Relaxed structures: I4/mmm Ba2ZnN2(001) on R-3m RbLaSe2(10-14)

5 cells of Ba2ZnN2(001) on 2 of RbLaSe2(10-14), with [120] along [1-210]; the film is strained by +1.5% and −4.2% in the plane and +1.4% along its normal. The learned potential PET-MAD placed the film on the substrate, for up to three pairs of terminations. DFT then relaxed up to 6 Å on each side of the interface, with the rest of the substrate held and the rest of the film rigid, and the same atoms of each slab alone.

The interface (40 Ba, 12 La, 40 N, 12 Rb, 24 Se and 20 Zn atoms), relaxed in r2SCAN+rVV10:
148
Lattice="8.8856 0 0 0 9.4079 0 0 0 57.6" pbc="T T F"
Se 0 1.649 7.281
Se 4.443 1.649 7.281
Rb 2.224 8.343 7.36
Rb 6.667 8.343 7.36
La 2.22 3.541 7.662
La 6.662 3.541 7.662
Se 4.439 5.635 7.669
Se 8.882 5.635 7.669
Se 2.219 3.689 10.565
Se 6.662 3.689 10.565
Rb 4.442 1.017 10.667
Rb 8.884 1.017 10.667
La 4.44 5.773 10.657
La 8.883 5.773 10.657
Se 2.215 7.802 10.855
Se 6.657 7.802 10.855
Se 0 5.765 13.697
Se 4.443 5.765 13.697
Rb 2.221 3.114 13.892
Rb 6.664 3.114 13.892
La 2.221 7.818 13.892
La 6.664 7.818 13.892
Se 0 0.463 14.086
Se 4.443 0.463 14.086
Se 2.221 7.863 16.922
Se 6.664 7.863 16.922
La 0 0.508 17.117
La 4.443 0.508 17.117
Rb 0 5.212 17.117
Rb 4.443 5.212 17.117
Se 2.221 2.561 17.311
Se 6.664 2.561 17.311
Se 0.013 0.512 20.095
Se 4.432 0.533 20.081
Rb 6.653 7.183 20.217
La 6.675 2.619 20.328
La 2.209 2.62 20.401
Rb 2.239 7.177 20.392
Se 4.439 4.549 20.675
Se 0 4.609 20.652
Rb 4.444 9.141 23.134
Rb 8.87 9.256 23.212
Se 6.737 2.369 23.356
Se 6.555 6.703 23.508
Se 2.162 2.461 23.578
La 4.528 4.292 23.956
La 8.714 4.821 23.952
Se 2.307 6.556 24.027
Ba 3.543 0.875 26.328
N 4.74 3.82 26.272
N 8.423 5.105 26.278
Ba 7.46 2.171 26.436
Ba 5.505 6.783 26.463
Ba 0.497 7.944 26.476
Ba 2.055 4.266 26.765
N 1.237 1.772 27.004
N 6.911 9.022 26.958
N 3.093 7.945 27.265
Zn 4.832 3.557 28.14
Zn 8.191 5.116 28.15
Zn 1.094 1.398 28.745
Zn 6.582 8.988 28.715
Zn 2.953 7.181 28.85
N 4.657 3.243 29.92
N 8.234 5.057 29.961
Ba 3.822 0.518 30.483
N 1.02 1.211 30.544
N 6.37 8.856 30.515
Ba 7.339 2.36 30.569
Ba 2.02 4.204 30.575
Ba 5.605 6.115 30.582
N 2.878 6.74 30.591
Ba 0.239 7.97 30.615
Ba 1.139 1.403 33.062
Ba 4.693 3.285 33.062
Ba 8.247 5.166 33.062
Ba 2.916 7.048 33.062
Ba 6.47 8.93 33.062
N 3.803 0.46 33.278
N 7.357 2.341 33.278
N 2.026 4.223 33.278
N 5.58 6.105 33.278
N 0.249 7.986 33.278
Zn 3.804 0.462 35.104
Zn 7.358 2.344 35.104
Zn 2.027 4.226 35.104
Zn 5.581 6.107 35.104
Zn 0.25 7.989 35.104
N 3.805 0.461 36.929
N 7.359 2.342 36.929
N 2.028 4.224 36.929
N 5.582 6.105 36.929
N 0.251 7.987 36.929
Ba 1.139 1.404 37.144
Ba 4.694 3.285 37.144
Ba 8.248 5.167 37.144
Ba 2.916 7.048 37.144
Ba 6.471 8.93 37.144
Ba 3.804 0.462 39.611
Ba 7.359 2.344 39.611
Ba 2.027 4.226 39.611
Ba 5.582 6.107 39.611
Ba 0.25 7.989 39.611
N 1.137 1.401 39.827
N 4.692 3.282 39.827
N 8.246 5.164 39.827
N 2.915 7.045 39.827
N 6.469 8.927 39.827
Zn 1.138 1.403 41.652
Zn 4.692 3.285 41.652
Zn 8.247 5.166 41.652
Zn 2.915 7.048 41.652
Zn 6.47 8.929 41.652
N 1.139 1.401 43.477
N 4.693 3.283 43.477
N 8.248 5.165 43.477
N 2.916 7.046 43.477
N 6.471 8.928 43.477
Ba 3.805 0.463 43.692
Ba 7.359 2.344 43.692
Ba 2.028 4.226 43.692
Ba 5.582 6.108 43.692
Ba 0.251 7.989 43.692
Ba 1.137 1.401 46.142
Ba 4.691 3.283 46.142
Ba 8.245 5.164 46.142
Ba 2.914 7.046 46.142
Ba 6.468 8.928 46.142
N 3.797 0.462 46.308
N 7.351 2.343 46.308
N 2.019 4.225 46.308
N 5.574 6.106 46.308
N 0.242 7.988 46.308
Zn 3.808 0.457 48.124
Zn 7.363 2.339 48.124
Zn 2.031 4.22 48.124
Zn 5.585 6.102 48.124
Zn 0.254 7.984 48.124
N 3.82 0.451 49.929
N 7.375 2.333 49.929
N 2.043 4.214 49.929
N 5.597 6.096 49.929
N 0.266 7.977 49.929
Ba 1.157 1.399 50.353
Ba 4.711 3.28 50.353
Ba 8.265 5.162 50.353
Ba 2.934 7.044 50.353
Ba 6.488 8.925 50.353

The strained slab of I4/mmm Ba2ZnN2(001) alone (40 Ba, 40 N and 20 Zn atoms), relaxed in r2SCAN+rVV10:
100
Lattice="8.8856 0 0 0 9.4079 0 0 0 38.4" pbc="T T F"
Ba 3.78 0.298 7.28
Ba 7.334 2.18 7.28
Ba 2.003 4.062 7.279
Ba 5.556 5.943 7.279
Ba 0.225 7.825 7.28
N 1.067 0.874 7.659
N 4.622 2.756 7.659
N 8.177 4.637 7.659
N 2.845 6.519 7.659
N 6.399 8.4 7.659
Zn 1.121 1.269 9.427
Zn 4.675 3.15 9.427
Zn 8.229 5.032 9.427
Zn 2.898 6.913 9.427
Zn 6.452 8.795 9.427
N 1.16 1.504 11.23
N 4.714 3.386 11.23
N 8.268 5.267 11.23
N 2.937 7.149 11.23
N 6.491 9.03 11.23
Ba 3.793 0.429 11.418
Ba 7.348 2.311 11.418
Ba 2.016 4.192 11.418
Ba 5.57 6.074 11.418
Ba 0.239 7.955 11.418
Ba 1.13 1.393 13.873
Ba 4.685 3.274 13.873
Ba 8.239 5.156 13.873
Ba 2.908 7.037 13.873
Ba 6.462 8.919 13.873
N 3.795 0.449 14.089
N 7.349 2.331 14.089
N 2.018 4.213 14.089
N 5.572 6.094 14.089
N 0.241 7.976 14.089
Zn 3.796 0.452 15.914
Zn 7.35 2.333 15.914
Zn 2.018 4.215 15.914
Zn 5.573 6.097 15.914
Zn 0.241 7.978 15.914
N 3.797 0.45 17.739
N 7.351 2.332 17.739
N 2.019 4.213 17.739
N 5.574 6.095 17.739
N 0.242 7.976 17.739
Ba 1.131 1.393 17.954
Ba 4.685 3.275 17.954
Ba 8.239 5.156 17.954
Ba 2.908 7.038 17.954
Ba 6.462 8.919 17.954
Ba 3.796 0.452 20.421
Ba 7.35 2.333 20.421
Ba 2.019 4.215 20.421
Ba 5.573 6.097 20.421
Ba 0.242 7.978 20.421
N 1.129 1.39 20.637
N 4.684 3.272 20.637
N 8.238 5.153 20.637
N 2.906 7.035 20.637
N 6.461 8.917 20.637
Zn 1.13 1.393 22.462
Zn 4.684 3.274 22.462
Zn 8.238 5.156 22.462
Zn 2.907 7.037 22.462
Zn 6.461 8.919 22.462
N 1.131 1.391 24.288
N 4.685 3.272 24.288
N 8.239 5.154 24.288
N 2.908 7.036 24.288
N 6.462 8.917 24.288
Ba 3.797 0.452 24.502
Ba 7.351 2.334 24.502
Ba 2.019 4.215 24.502
Ba 5.574 6.097 24.502
Ba 0.242 7.979 24.502
Ba 1.128 1.391 26.953
Ba 4.682 3.272 26.953
Ba 8.237 5.154 26.953
Ba 2.905 7.035 26.953
Ba 6.46 8.917 26.953
N 3.788 0.451 27.119
N 7.343 2.333 27.119
N 2.011 4.214 27.119
N 5.565 6.096 27.119
N 0.234 7.977 27.119
Zn 3.8 0.447 28.934
Zn 7.354 2.328 28.934
Zn 2.023 4.21 28.934
Zn 5.577 6.091 28.934
Zn 0.246 7.973 28.934
N 3.812 0.441 30.739
N 7.366 2.322 30.739
N 2.035 4.204 30.739
N 5.589 6.085 30.739
N 0.258 7.967 30.739
Ba 1.148 1.388 31.164
Ba 4.703 3.27 31.164
Ba 8.257 5.152 31.164
Ba 2.925 7.033 31.164
Ba 6.48 8.915 31.164
